Relaxed surfaces of Ti9N8Ge2 (P63/mmc)

Miller indices refer to the conventional cell with roughly a = 3.0 Å, c = 51.8 Å. A slab's termination, or an adsorbate's site, needn't be the most stable one. Unless it was free, the lattice is the bulk crystal's, which may come from another functional.

A (10-15) slab (20 Ge, 80 N and 90 Ti atoms), relaxed in r2SCAN with the first 70 atoms held:
190
Lattice="3.0009 0 0 1.5005 53.3354 0 0 0 27.5427" pbc="T T F"
N 3.001 26.098 11.527
N 3.001 40.196 11.496
Ge 1.5 36.906 11.563
Ti 3.001 19.762 11.722
Ti 1.5 51.482 11.651
N 3.001 13.423 11.916
N 1.5 31.048 11.878
Ti 3.001 48.903 11.897
Ti 1.5 24.709 12.072
Ti 1.5 46.324 12.142
Ge 3.001 7.565 12.231
N 1.5 4.275 12.298
N 1.5 18.373 12.266
Ti 3.001 29.663 12.423
Ti 3.001 43.76 12.391
N 3.001 1.696 12.543
Ti 1.5 12.084 12.473
N 3.001 23.315 12.614
Ti 1.5 41.159 12.631
Ge 3.001 9.922 12.823
Ti 3.001 16.986 12.811
N 3.001 52.449 12.788
Ti 3.001 38.646 12.893
N 1.5 28.258 12.963
N 1.5 49.877 13.035
Ti 1.5 21.919 13.157
N 3.001 47.296 13.28
Ti 3.001 5.191 13.421
N 1.5 15.58 13.351
Ti 3.001 26.851 13.503
Ge 3.001 33.916 13.491
N 1.5 44.724 13.527
Ti 1.5 2.679 13.683
N 3.001 20.523 13.7
Ti 1.5 31.754 13.841
N 3.001 42.142 13.771
Ti 3.001 0.078 13.923
Ti 3.001 14.174 13.891
N 1.5 25.465 14.048
N 1.5 39.563 14.017
Ge 3.001 36.273 14.083
Ti 1.5 19.129 14.243
Ti 3.001 50.849 14.172
N 1.5 12.79 14.437
N 3.001 30.415 14.398
Ti 1.5 48.27 14.417
Ti 3.001 24.076 14.592
Ti 3.001 45.691 14.663
N 3.001 3.641 14.818
Ge 1.5 6.931 14.751
N 3.001 17.74 14.787
Ti 1.5 29.03 14.943
Ti 1.5 43.126 14.912
Ti 3.001 11.451 14.994
N 1.5 1.063 15.064
N 1.5 22.681 15.135
Ti 3.001 40.525 15.152
Ge 1.5 9.289 15.344
Ti 1.5 16.353 15.332
N 1.5 51.816 15.308
Ti 1.5 38.013 15.414
N 3.001 27.625 15.484
N 3.001 49.244 15.555
Ti 3.001 21.286 15.678
N 1.5 46.663 15.8
Ti 1.5 4.558 15.942
N 3.001 14.946 15.872
Ti 1.5 26.218 16.023
Ge 1.5 33.283 16.012
N 3.001 44.091 16.047
Ti 3.001 30.781 7.57
Ti 3.001 44.857 7.675
N 3.001 24.344 7.777
N 1.5 29.503 7.905
N 1.5 0.476 7.98
Ge 3.001 10.82 7.966
Ti 3.001 18.116 7.994
Ti 3.001 39.991 8.002
Ti 1.5 23.241 8.248
N 1.5 51.158 8.196
N 1.5 16.82 8.282
Ge 3.001 35.163 8.311
Ti 3.001 6.424 8.488
N 1.5 45.863 8.489
N 3.001 48.544 8.47
Ti 3.001 28.155 8.625
N 3.001 21.724 8.676
Ti 1.5 33.062 8.745
Ge 3.001 37.594 8.664
Ti 3.001 1.234 8.825
Ti 1.5 3.947 8.789
N 3.001 43.452 8.849
Ti 3.001 52.081 8.889
Ti 3.001 15.501 8.997
N 1.5 26.775 9.005
N 1.5 40.802 8.968
Ge 1.5 8.44 9.145
Ti 1.5 20.461 9.232
Ti 1.5 49.521 9.158
N 3.001 31.724 9.339
N 1.5 14.082 9.367
Ti 3.001 25.4 9.392
Ti 3.001 47.008 9.526
N 3.001 18.994 9.749
N 3.001 4.923 9.811
Ti 3.001 12.824 9.892
Ti 1.5 30.333 9.921
Ti 1.5 44.333 10
N 1.5 2.372 10.053
N 1.5 23.951 10.086
Ti 3.001 41.805 10.077
Ge 1.5 10.61 10.229
Ti 1.5 17.617 10.337
N 1.5 53.113 10.292
Ti 1.5 39.225 10.411
N 3.001 28.89 10.463
N 3.001 50.518 10.546
Ti 3.001 22.521 10.705
N 1.5 47.93 10.776
Ti 1.5 5.858 10.932
N 3.001 16.206 10.866
Ge 1.5 34.557 10.874
Ti 1.5 27.458 11.05
N 3.001 45.374 11.032
Ti 3.001 3.327 11.173
N 1.5 21.141 11.18
Ti 3.001 32.373 11.33
N 1.5 42.745 11.283
Ti 1.5 0.741 11.404
Ti 1.5 14.813 11.42
Ti 3.001 2.036 16.225
N 1.5 19.91 16.223
Ti 3.001 31.142 16.339
N 1.5 41.542 16.273
Ti 1.5 13.549 16.36
N 3.001 24.845 16.549
N 3.001 38.905 16.535
Ti 3.001 52.738 16.452
Ti 3.001 18.521 16.698
Ti 1.5 50.204 16.681
Ge 1.5 35.609 16.847
N 3.001 12.156 16.929
N 1.5 29.776 16.937
Ti 3.001 47.64 16.963
Ti 1.5 23.45 17.068
Ti 1.5 45.083 17.162
N 1.5 17.086 17.318
N 1.5 3.018 17.365
Ge 3.001 6.298 17.371
Ti 1.5 10.802 17.467
Ti 3.001 42.475 17.5
N 3.001 0.405 17.585
Ti 3.001 28.343 17.579
Ti 1.5 39.95 17.587
N 3.001 22.056 17.655
N 3.001 51.147 17.821
Ti 3.001 15.654 18.028
N 1.5 26.955 17.994
Ti 3.001 37.47 18.028
Ge 3.001 8.59 18.075
N 1.5 48.621 18.087
Ti 1.5 20.578 18.174
N 3.001 46.048 18.335
N 1.5 14.279 18.379
Ti 3.001 25.565 18.414
Ti 3.001 3.839 18.542
N 1.5 43.496 18.598
N 3.001 19.325 18.738
Ge 3.001 32.629 18.705
N 3.001 40.855 18.714
Ti 3.001 12.889 18.791
Ti 1.5 30.402 18.87
Ti 1.5 1.4 18.986
Ti 1.5 52.275 19.036
N 1.5 24.234 19.131
N 1.5 38.405 19.111
Ti 3.001 49.588 19.076
Ti 1.5 17.815 19.151
Ge 3.001 35.03 19.19
N 3.001 29.341 19.269
Ti 3.001 22.938 19.404
Ti 1.5 47.011 19.358
N 1.5 11.562 19.516
Ti 3.001 44.43 19.512
Ge 1.5 5.904 19.625
N 3.001 16.695 19.624
N 3.001 2.382 19.683
Ti 3.001 10.325 19.862
Ti 3.001 39.471 19.931
N 3.001 53.041 19.9

A (10-14) slab (20 Ge, 80 N and 90 Ti atoms), relaxed in r2SCAN:
190
Lattice="3.0009 0 0 0 52.7625 0 0 0 30.0189" pbc="T T F"
N 1.5 8.224 7.46
N 0 5.539 7.793
N 1.5 2.878 8.263
Ti 0 9.001 8.255
Ti 1.5 6.505 8.451
Ti 0 3.941 8.817
Ti 0 28.074 9.009
N 1.5 16.663 9.103
Ti 1.5 33.046 9.141
N 1.5 50.609 9.07
Ge 1.5 10.991 9.299
N 0 21.647 9.342
N 1.5 26.799 9.344
Ti 0 15.61 9.529
N 0 31.776 9.531
Ti 1.5 1.551 9.59
Ge 1.5 13.388 9.745
Ge 1.5 37.38 9.69
N 0 7.657 9.761
Ti 1.5 20.544 9.845
Ti 0 51.548 9.806
Ti 0 25.497 10.099
N 1.5 5.077 10.172
Ti 1.5 30.451 10.183
Ti 0 35.303 10.24
Ge 1.5 39.776 10.158
Ti 1.5 49.194 10.338
N 0 19.08 10.357
N 1.5 24.113 10.522
N 0 2.491 10.6
N 0 29.02 10.738
Ti 1.5 17.719 10.758
Ti 1.5 8.636 10.868
Ti 0 22.745 10.908
N 1.5 34.012 10.904
Ti 0 46.597 10.85
N 1.5 52.7 10.985
Ti 0 6.146 11.187
Ti 1.5 44.008 11.227
N 0 16.315 11.433
Ti 1.5 27.667 11.364
N 0 50.154 11.391
Ti 0 32.636 11.535
Ti 0 41.475 11.485
Ti 1.5 3.559 11.632
N 1.5 21.319 11.654
N 1.5 47.568 11.787
Ge 0 10.476 11.946
N 0 26.262 11.932
Ti 0 0.966 12.094
Ti 1.5 14.974 12.096
N 1.5 31.217 12.107
N 0 45.012 12.186
N 1.5 7.17 12.293
Ti 0 19.898 12.322
Ge 0 36.872 12.291
Ge 0 12.864 12.403
Ti 1.5 51.227 12.441
Ti 1.5 24.868 12.547
N 1.5 42.445 12.555
N 0 4.604 12.7
Ti 0 29.813 12.668
N 1.5 18.521 12.817
Ge 0 39.252 12.77
Ti 1.5 34.721 12.857
Ti 0 48.601 12.88
N 0 23.502 13.026
N 1.5 2.051 13.113
N 1.5 28.486 13.303
Ti 1.5 46.046 13.262
Ti 0 8.156 13.368
Ti 0 17.158 13.384
N 0 33.442 13.486
N 0 52.217 13.549
Ti 1.5 22.145 13.601
Ti 0 43.489 13.659
Ti 1.5 5.666 13.763
Ti 0 27.102 13.866
N 1.5 49.674 13.945
N 1.5 15.768 14.005
Ti 1.5 32.062 14.079
Ti 1.5 41.021 14.105
Ti 0 3.055 14.183
N 0 20.757 14.224
N 0 47.103 14.358
N 1.5 25.713 14.463
Ti 1.5 0.531 14.575
Ge 1.5 9.945 14.606
Ti 0 14.448 14.612
N 0 30.679 14.647
Ti 1.5 19.368 14.765
N 1.5 44.531 14.769
N 0 6.686 14.854
Ti 0 24.333 15.009
Ge 1.5 36.34 14.953
Ti 0 50.714 15.009
Ge 1.5 12.326 15.066
N 0 41.981 15.165
N 1.5 4.135 15.25
Ti 1.5 29.298 15.254
N 0 17.987 15.372
Ti 0 34.218 15.407
Ge 1.5 38.721 15.413
Ti 1.5 48.135 15.444
N 1.5 22.953 15.556
N 0 1.563 15.661
N 0 27.909 15.795
Ti 0 45.611 15.836
Ti 1.5 7.646 15.913
Ti 1.5 16.605 15.94
N 1.5 32.898 16.014
N 1.5 51.754 16.074
Ti 0 21.564 16.153
Ti 1.5 43 16.256
Ti 0 5.177 16.36
Ti 1.5 26.521 16.418
N 0 15.224 16.532
N 0 49.211 16.47
Ti 0 31.508 16.634
N 1.5 20.18 16.716
Ti 0 40.51 16.651
Ti 1.5 2.62 16.757
N 1.5 46.615 16.906
N 0 25.164 16.992
Ti 0 0.065 17.139
Ge 0 9.414 17.248
Ti 1.5 13.945 17.162
N 1.5 30.145 17.202
N 0 44.062 17.319
Ti 0 18.853 17.351
N 1.5 6.221 17.464
Ti 1.5 23.798 17.472
Ge 0 35.802 17.616
Ti 1.5 50.202 17.578
Ge 0 11.794 17.728
Ti 0 28.768 17.697
N 1.5 41.496 17.726
N 0 3.654 17.833
N 1.5 17.449 17.912
Ti 1.5 33.692 17.923
Ti 0 47.7 17.925
N 0 22.404 18.087
Ge 0 38.19 18.073
N 1.5 1.098 18.231
N 1.5 27.347 18.365
Ti 1.5 45.107 18.387
Ti 0 7.191 18.534
Ti 0 16.03 18.484
N 0 32.351 18.586
N 0 51.274 18.628
Ti 1.5 20.999 18.655
Ti 1.5 4.659 18.792
Ti 0 42.52 18.832
N 1.5 48.729 19.034
N 1.5 14.654 19.115
Ti 0 25.921 19.111
Ti 0 2.069 19.169
Ti 1.5 40.03 19.151
N 0 19.646 19.281
Ti 1.5 30.947 19.261
N 0 46.175 19.419
N 1.5 24.553 19.497
N 0 29.586 19.662
Ti 1.5 52.234 19.68
Ti 0 13.363 19.779
Ti 1.5 18.215 19.836
N 1.5 43.589 19.847
Ge 1.5 8.891 19.861
Ti 0 23.169 19.92
Ti 1.5 28.122 20.174
Ti 0 49.88 20.213
Ge 1.5 11.286 20.329
Ge 1.5 35.278 20.274
N 0 41.009 20.258
Ti 1.5 47.115 20.429
N 0 16.89 20.488
Ti 0 33.056 20.49
N 1.5 21.867 20.675
N 0 27.02 20.677
Ge 1.5 37.675 20.72
Ti 1.5 15.62 20.878
N 1.5 32.003 20.916
N 1.5 50.82 20.949
Ti 0 20.592 21.01
Ti 0 44.725 21.202
Ti 1.5 42.161 21.568
Ti 0 39.665 21.763
N 1.5 45.788 21.756
N 0 43.127 22.225
N 1.5 40.442 22.559

A (10-13) slab (16 Ge, 64 N and 72 Ti atoms), relaxed in r2SCAN with the first 61 atoms held:
152
Lattice="3.0009 0 0 1.5005 52.3125 0 0 0 25.8597" pbc="T T F"
N 3.001 2.841 10.905
Ti 1.5 8.951 10.95
N 3.001 26.525 10.97
N 1.5 21.572 11.1
N 3.001 16.612 11.228
Ge 3.001 39.565 11.184
Ti 1.5 46.466 11.348
N 1.5 0.304 11.399
Ti 1.5 35.043 11.378
Ti 3.001 6.476 11.453
Ti 3.001 30.131 11.514
Ti 1.5 25.188 11.645
Ti 3.001 20.245 11.776
Ti 3.001 43.9 11.837
Ti 1.5 3.91 11.942
Ti 1.5 15.333 11.912
N 1.5 50.072 11.891
Ge 3.001 10.811 12.106
N 3.001 33.764 12.061
N 1.5 28.803 12.19
N 3.001 23.851 12.319
Ti 1.5 41.425 12.34
Ti 3.001 1.381 12.437
N 1.5 18.897 12.449
N 3.001 47.535 12.385
N 1.5 7.543 12.49
Ge 3.001 13.215 12.468
Ti 1.5 32.438 12.738
Ti 3.001 27.473 12.865
N 1.5 44.988 12.877
Ti 3.001 51.15 12.93
N 3.001 5 12.983
Ti 1.5 22.516 12.994
Ti 3.001 17.55 13.122
N 3.001 31.092 13.411
Ge 1.5 36.774 13.391
N 3.001 42.445 13.37
Ti 1.5 48.607 13.423
N 1.5 2.453 13.475
Ti 3.001 8.564 13.52
N 1.5 26.138 13.54
N 3.001 21.185 13.67
N 1.5 16.225 13.798
Ge 1.5 39.177 13.753
Ti 3.001 34.656 13.948
Ti 3.001 46.079 13.918
Ti 1.5 6.088 14.023
N 1.5 52.229 13.969
Ti 1.5 29.743 14.084
Ti 3.001 24.801 14.215
Ti 1.5 19.858 14.346
Ti 1.5 43.513 14.407
Ti 3.001 3.523 14.512
Ti 3.001 14.946 14.482
N 3.001 49.684 14.461
N 1.5 33.376 14.631
Ge 1.5 10.424 14.676
N 3.001 28.416 14.76
N 1.5 23.464 14.889
Ti 3.001 41.037 14.91
N 1.5 47.148 14.955
N 1.5 8.45 7.598
Ti 1.5 33.143 7.777
N 3.001 5.81 8.044
Ti 3.001 28.137 7.952
Ti 3.001 51.944 7.994
N 3.001 31.889 8.236
Ge 1.5 37.554 8.153
Ti 3.001 9.253 8.361
N 1.5 26.89 8.354
Ti 1.5 49.41 8.399
Ge 1.5 39.969 8.531
N 1.5 3.241 8.56
Ti 1.5 6.785 8.669
N 3.001 21.756 8.733
N 3.001 0.625 8.811
N 1.5 16.823 8.845
Ti 3.001 35.478 8.751
Ti 3.001 46.847 8.899
Ti 1.5 30.608 8.969
Ti 3.001 4.269 9.15
Ti 3.001 25.626 9.195
Ti 3.001 15.812 9.335
Ti 1.5 20.706 9.298
N 3.001 50.448 9.316
Ge 1.5 11.235 9.362
Ti 1.5 44.304 9.394
N 1.5 34.215 9.477
N 3.001 29.202 9.607
Ge 1.5 13.622 9.732
N 1.5 24.282 9.727
Ti 3.001 41.756 9.74
Ti 1.5 1.823 9.787
N 1.5 47.902 9.772
N 3.001 7.947 9.937
N 3.001 19.29 9.944
Ti 3.001 22.95 10.246
Ti 3.001 32.87 10.18
Ti 1.5 27.884 10.331
N 3.001 45.357 10.292
Ti 1.5 17.964 10.449
Ti 1.5 51.507 10.405
N 1.5 5.4 10.457
Ge 3.001 37.168 10.731
N 1.5 31.48 10.834
N 1.5 42.788 10.755
Ti 3.001 48.986 10.845
Ti 1.5 1.021 14.958
N 3.001 18.509 15.026
N 3.001 7.191 15.1
Ge 1.5 12.821 15.129
Ti 3.001 32.024 15.411
N 3.001 44.587 15.393
Ti 3.001 22.104 15.529
N 1.5 4.634 15.566
Ti 1.5 27.039 15.613
Ti 1.5 50.701 15.591
Ti 1.5 17.119 15.68
N 1.5 30.698 15.916
N 1.5 42.035 15.919
N 3.001 2.086 16.053
Ti 1.5 8.226 16.117
N 3.001 25.707 16.133
Ge 3.001 36.365 16.126
Ti 3.001 48.252 16.238
N 1.5 20.787 16.253
N 3.001 15.773 16.382
Ti 3.001 5.676 16.469
Ti 1.5 34.176 16.525
Ge 3.001 38.752 16.498
Ti 3.001 29.283 16.562
N 3.001 51.906 16.552
Ti 1.5 24.362 16.664
Ti 1.5 45.729 16.714
N 1.5 49.3 16.818
Ti 3.001 19.381 16.891
Ti 1.5 3.13 16.969
N 3.001 33.165 17.015
Ti 1.5 14.511 17.108
N 1.5 28.232 17.127
Ti 3.001 43.206 17.189
Ge 3.001 10.016 17.323
N 3.001 46.72 17.327
Ti 3.001 0.593 17.37
N 3.001 23.099 17.506
Ti 1.5 40.733 17.5
N 1.5 18.1 17.624
Ge 3.001 12.432 17.704
N 1.5 44.169 17.81
Ti 1.5 21.852 17.908
Ti 3.001 16.845 18.082
N 3.001 41.534 18.259
